Relaxed point defects in Ag2CdSiSeS3 (Cm)

Each is one defect in a periodic cell, named by the atoms that it adds and removes. Nearby atoms may have rearranged, and its site needn't be the most stable one. Unless it was free, the lattice is the bulk crystal's, which may come from another functional.

Al in place of one Si atom (Ag24AlCd12S36Se12Si11, charge -1), relaxed in r2SCAN:
96
Lattice="12.0468 0 5.8816 -0.0781 -7.8755 -11.6954 -0.0781 7.8755 -11.6954" pbc="T T T"
Cd 1.843 -0.004 -20.48
S 4.002 -0.003 -19.216
Se 7.652 0.001 -19.014
Ag -0.065 -2.142 -17.54
Ag 3.924 -1.817 -17.516
Ag 3.927 1.81 -17.517
Ag -0.066 2.139 -17.537
S 5.909 -2.234 -16.006
S 1.886 -1.711 -15.982
S 1.887 1.711 -15.983
S 5.908 2.233 -16.004
Cd 1.846 -3.944 -14.693
Si 1.829 0 -14.703
Cd 5.855 -0.002 -14.707
Si 9.845 -0.001 -14.675
Cd 1.846 3.942 -14.692
S 4.105 -3.93 -13.464
S 4.106 3.93 -13.463
S 0.101 -0.002 -13.446
S 8.105 -0.003 -13.434
Se 7.627 -3.939 -13.27
Se 3.614 0.001 -13.263
Se 7.629 3.936 -13.269
Se 11.609 -0.001 -13.226
Ag -0.022 -6.085 -11.691
Ag 3.96 -5.718 -11.683
Ag 3.975 -2.144 -11.682
Ag -0.027 -1.808 -11.686
Ag 7.978 -1.808 -11.67
Ag -0.027 1.806 -11.689
Ag 7.979 1.803 -11.671
Ag 3.973 2.145 -11.679
Ag 3.961 5.722 -11.684
Ag -0.027 6.084 -11.689
S 5.94 -6.096 -10.217
S 1.94 -2.235 -10.152
S 5.941 6.095 -10.217
S 1.926 -5.649 -10.143
S 9.947 -2.232 -10.129
S 5.943 -1.707 -10.144
S 5.942 1.705 -10.146
S 1.938 2.23 -10.15
S 9.947 2.234 -10.129
S 1.924 5.645 -10.147
Cd 5.899 -3.973 -8.886
Si 1.892 -3.944 -8.855
Si 5.881 0 -8.862
Si 1.89 3.941 -8.857
Cd 5.898 3.97 -8.887
Si 9.879 -3.942 -8.836
Cd 1.895 -0.004 -8.849
Cd 9.895 0 -8.828
Si 9.879 3.945 -8.837
S 0.157 -3.933 -7.607
S 8.152 -3.928 -7.589
S 4.155 -0.002 -7.605
S 0.155 3.929 -7.608
S 8.151 3.925 -7.59
Se 3.666 -3.914 -7.414
Se 11.659 -3.943 -7.389
Se 7.654 0 -7.406
Se 3.664 3.911 -7.415
Se 11.658 3.942 -7.388
Ag 8.037 -5.729 -5.813
Ag 0.015 -2.138 -5.84
Ag 8.014 -2.141 -5.818
Ag 4.014 -1.793 -5.829
Ag 4.018 1.791 -5.83
Ag 0.013 2.135 -5.839
Ag 8.013 2.141 -5.817
Ag 8.04 5.729 -5.817
S 10.001 -6.171 -4.267
S 5.979 -2.23 -4.287
S 1.981 -1.704 -4.305
S 9.986 -1.711 -4.282
S 1.981 1.704 -4.307
S 9.984 1.709 -4.284
S 5.98 2.228 -4.285
S 10 6.168 -4.265
Si 5.921 -3.949 -3.007
Cd 9.946 -3.945 -2.973
Si 1.931 0 -3.008
Cd 5.937 -0.001 -2.967
Si 9.922 -0.001 -2.994
Si 5.92 3.949 -3.008
Cd 9.944 3.941 -2.973
S 0.199 -0.001 -1.768
S 8.205 -0.002 -1.737
Se 3.698 0.002 -1.563
Se 11.704 -0.001 -1.552
Ag 8.065 -1.802 0.03
Ag 8.065 1.796 0.032
S 10.04 -2.226 1.572
S 10.04 2.228 1.573
Al 5.97 0 2.854
Cd 9.947 0.001 2.93

Al in place of one Si atom (Ag24AlCd12S36Se12Si11, charge +1), relaxed in r2SCAN:
96
Lattice="12.0468 0 5.8816 -0.0781 -7.8755 -11.6954 -0.0781 7.8755 -11.6954" pbc="T T T"
Cd 1.796 -0.002 -20.47
S 3.988 -0.002 -19.222
Se 7.662 0.022 -19.049
Ag -0.097 -2.142 -17.533
Ag 3.895 -1.798 -17.528
Ag 3.891 1.804 -17.538
Ag -0.104 2.149 -17.533
S 5.899 -2.239 -16.012
S 1.866 -1.713 -15.99
S 9.906 -1.702 -15.952
S 1.864 1.707 -15.989
S 5.886 2.235 -16.004
Cd 1.847 -3.946 -14.695
Si 1.817 -0.003 -14.702
Cd 5.835 -0.007 -14.708
Si 9.828 0.013 -14.671
Cd 1.847 3.939 -14.698
S 4.107 -3.931 -13.461
S 4.106 3.945 -13.456
S 0.094 -0.002 -13.437
S 8.085 0.006 -13.438
Se 7.615 -3.953 -13.272
Se 3.605 0.003 -13.269
Se 7.61 3.951 -13.264
Se 11.585 0.007 -13.209
Ag -0.02 -6.076 -11.674
Ag 3.929 -5.721 -11.685
Ag 3.97 -2.135 -11.691
Ag -0.024 -1.821 -11.694
Ag 7.961 -1.815 -11.69
Ag -0.018 1.819 -11.695
Ag 7.965 1.816 -11.689
Ag 3.964 2.144 -11.694
Ag 3.919 5.728 -11.668
Ag -0.046 6.077 -11.674
S 5.905 -6.079 -10.202
S 1.942 -2.244 -10.155
S 5.933 -1.698 -10.153
S 5.93 1.695 -10.155
S 5.917 6.077 -10.203
S 1.934 -5.663 -10.131
S 9.914 -2.237 -10.126
S 1.945 2.236 -10.148
S 9.917 2.239 -10.121
S 1.911 5.655 -10.136
Si 1.874 -3.945 -8.856
Cd 5.893 -3.931 -8.884
Cd 1.886 -0.006 -8.859
Si 5.871 0 -8.861
Si 1.868 3.938 -8.855
Cd 5.894 3.927 -8.887
Si 9.873 -3.954 -8.848
Cd 9.895 -0.002 -8.825
Si 9.866 3.957 -8.842
S 8.141 -3.955 -7.59
S 0.149 -3.936 -7.601
S 4.14 -0.005 -7.603
S 0.143 3.929 -7.596
S 8.135 3.949 -7.581
Se 11.648 -3.958 -7.399
Se 3.661 -3.935 -7.417
Se 7.65 -0.002 -7.409
Se 3.665 3.95 -7.422
Se 11.648 3.959 -7.397
Ag 3.992 1.806 -5.852
Ag 8.011 -5.729 -5.816
Ag -0.03 -2.136 -5.836
Ag 8.007 -2.145 -5.834
Ag 3.999 -1.799 -5.841
Ag 0.007 2.125 -5.83
Ag 7.998 2.136 -5.835
Ag 8.034 5.767 -5.841
S 9.987 -6.162 -4.273
S 5.972 -2.225 -4.306
S 1.963 -1.714 -4.319
S 9.986 -1.712 -4.301
S 1.974 1.699 -4.304
S 9.98 1.711 -4.307
S 5.963 2.227 -4.311
Si 5.91 -3.936 -3.016
Cd 9.937 -3.929 -2.971
Si 1.925 -0.012 -3.016
Cd 5.937 0.002 -2.995
Si 9.937 0.003 -3.018
Si 5.913 3.938 -3.019
Cd 9.939 3.928 -2.975
S 8.212 0 -1.762
S 0.208 -0.002 -1.749
Se 3.7 -0.002 -1.572
Se 11.703 -0.002 -1.558
Ag 7.993 -1.752 0.02
Ag 7.99 1.761 0.029
S 10.007 2.223 1.541
S 9.991 -2.212 1.561
Al 5.958 0.001 2.841
Cd 10 0.009 2.901

Al in place of one Si atom (Ag24AlCd12S36Se12Si11, atomic moments summing to 0.8 μB), relaxed in r2SCAN:
96
Lattice="12.0468 0 5.8816 -0.0781 -7.8755 -11.6954 -0.0781 7.8755 -11.6954" pbc="T T T"
Cd 1.816 -0.003 -20.481
S 3.995 -0.002 -19.222
Se 7.665 0.004 -19.024
Ag -0.075 -2.142 -17.533
Ag 3.921 -1.806 -17.527
Ag 3.919 1.804 -17.529
Ag -0.077 2.141 -17.533
S 5.906 -2.238 -16.005
S 1.885 -1.709 -15.991
S 1.883 1.71 -15.99
S 5.903 2.233 -16.002
Cd 1.845 -3.941 -14.695
Si 1.829 0.001 -14.704
Cd 5.849 -0.003 -14.698
Si 9.84 0.006 -14.673
Cd 1.846 3.94 -14.694
S 4.103 -3.929 -13.462
S 4.107 3.931 -13.461
S 0.102 -0.001 -13.447
S 8.101 -0.002 -13.436
Se 7.623 -3.935 -13.274
Se 3.611 0 -13.264
Se 7.622 3.931 -13.27
Se 11.6 0 -13.218
Ag -0.017 -6.081 -11.685
Ag 3.953 -5.719 -11.686
Ag 3.972 -2.14 -11.684
Ag -0.026 -1.808 -11.688
Ag 7.976 -1.808 -11.674
Ag -0.025 1.807 -11.688
Ag 7.978 1.805 -11.676
Ag 3.97 2.141 -11.684
Ag 3.952 5.722 -11.683
Ag -0.026 6.08 -11.684
S 5.93 -6.095 -10.208
S 1.94 -2.24 -10.152
S 5.939 1.7 -10.152
S 5.936 6.094 -10.211
S 1.937 -5.658 -10.14
S 9.935 -2.239 -10.125
S 5.94 -1.7 -10.149
S 1.942 2.233 -10.147
S 9.937 2.239 -10.124
S 1.928 5.652 -10.145
Si 1.885 -3.947 -8.857
Cd 5.897 -3.95 -8.889
Cd 1.888 -0.005 -8.851
Si 5.879 0.001 -8.86
Si 1.88 3.942 -8.858
Cd 5.902 3.949 -8.892
Si 9.882 -3.951 -8.839
Cd 9.898 0 -8.829
Si 9.878 3.952 -8.837
S 0.157 -3.939 -7.604
S 8.146 -3.945 -7.591
S 4.148 -0.002 -7.606
S 0.152 3.934 -7.602
S 8.144 3.943 -7.588
Se 3.667 -3.931 -7.413
Se 11.657 -3.949 -7.39
Se 7.657 -0.002 -7.408
Se 3.669 3.933 -7.418
Se 11.657 3.947 -7.39
Ag 8.033 -5.724 -5.813
Ag 0.001 -2.139 -5.839
Ag 8.014 -2.144 -5.826
Ag 4.01 -1.795 -5.834
Ag 4.008 1.796 -5.836
Ag 0.015 2.133 -5.835
Ag 8.012 2.141 -5.825
Ag 8.041 5.732 -5.816
S 9.999 -6.17 -4.275
S 5.978 -2.227 -4.297
S 1.975 -1.709 -4.311
S 9.984 -1.712 -4.286
S 1.979 1.701 -4.302
S 9.982 1.709 -4.29
S 5.975 2.228 -4.298
S 10 6.173 -4.265
Si 5.918 -3.941 -3.011
Cd 9.945 -3.94 -2.971
Si 1.93 -0.007 -3.011
Cd 5.939 0 -2.978
Si 9.927 0 -2.999
Si 5.915 3.94 -3.01
Cd 9.943 3.936 -2.974
S 0.206 -0.001 -1.758
S 8.207 -0.001 -1.742
Se 3.702 0.001 -1.566
Se 11.701 -0.002 -1.548
Ag 8.046 -1.799 0.024
Ag 8.04 1.793 0.028
S 10.021 -2.216 1.57
S 10.026 2.223 1.56
Al 5.97 -0.001 2.85
Cd 9.982 0.004 2.918

One Ag vacancy (Ag15Cd8S24Se8Si8), relaxed in r2SCAN:
63
Lattice="-8.0052 -7.8755 -0.0226 8.0052 -7.8755 0.0226 0.0781 23.6266 11.6954" pbc="T T T"
Ag -3.951 -10.013 -0.005
Ag 0.053 -6.052 0.001
Ag -4.094 -5.764 0.057
Ag 4.188 -5.717 0.079
S -1.952 -9.604 1.514
S -2.01 -6.174 1.5
S 6.194 -6.219 1.5
S -6.166 -5.58 1.462
S 2.055 -5.633 1.518
S 1.999 -2.209 1.526
S -1.979 -1.727 1.538
S 2.017 -10.079 1.559
Si -2.047 -7.888 2.791
Cd 1.987 -7.851 2.848
Cd -2.006 -3.953 2.832
Cd 6.045 -4.018 2.79
Si -6.036 -3.947 2.798
Si 1.989 -3.921 2.81
Si -2.027 0.017 2.799
Cd 1.94 0.088 2.76
S 4.206 -0.012 4.044
S 0.262 -3.958 4.076
S -3.758 0.007 4.071
S 0.251 3.977 4.112
Se -4.217 3.953 4.212
Se -0.254 -0.037 4.272
Se 3.755 3.929 4.277
Se -0.275 7.904 4.254
Ag -3.893 1.823 5.823
Ag 4.058 1.759 5.841
Ag 0.082 2.122 5.807
Ag -3.936 6.092 5.829
Ag 0.112 -2.175 5.86
Ag 0.058 5.78 5.869
Ag 4.105 6.077 5.866
Ag 0.087 10.026 5.892
S 2.038 1.683 7.403
S -1.926 2.242 7.391
S -1.966 5.685 7.415
S 6.084 5.651 7.424
S -5.937 6.122 7.421
S 2.058 6.163 7.397
S 2.089 9.581 7.386
S -1.98 10.107 7.368
Cd 2.026 3.928 8.698
Si -2.008 3.954 8.679
Si -5.983 7.854 8.682
Si 1.989 7.876 8.694
Cd 6.067 7.885 8.732
Si -1.976 11.807 8.689
Cd -1.873 7.915 8.765
Cd 1.962 11.769 8.787
S -3.734 11.804 9.926
S 0.344 8.046 10.008
S 4.275 11.789 9.97
S 0.304 15.713 9.985
Se -4.197 15.752 10.092
Se 3.815 15.778 10.136
Se -0.22 19.72 10.121
Se -0.274 11.573 10.177
Ag 0.148 13.744 11.604
Ag 0.1 21.923 11.638
Ag 4.117 13.624 11.7
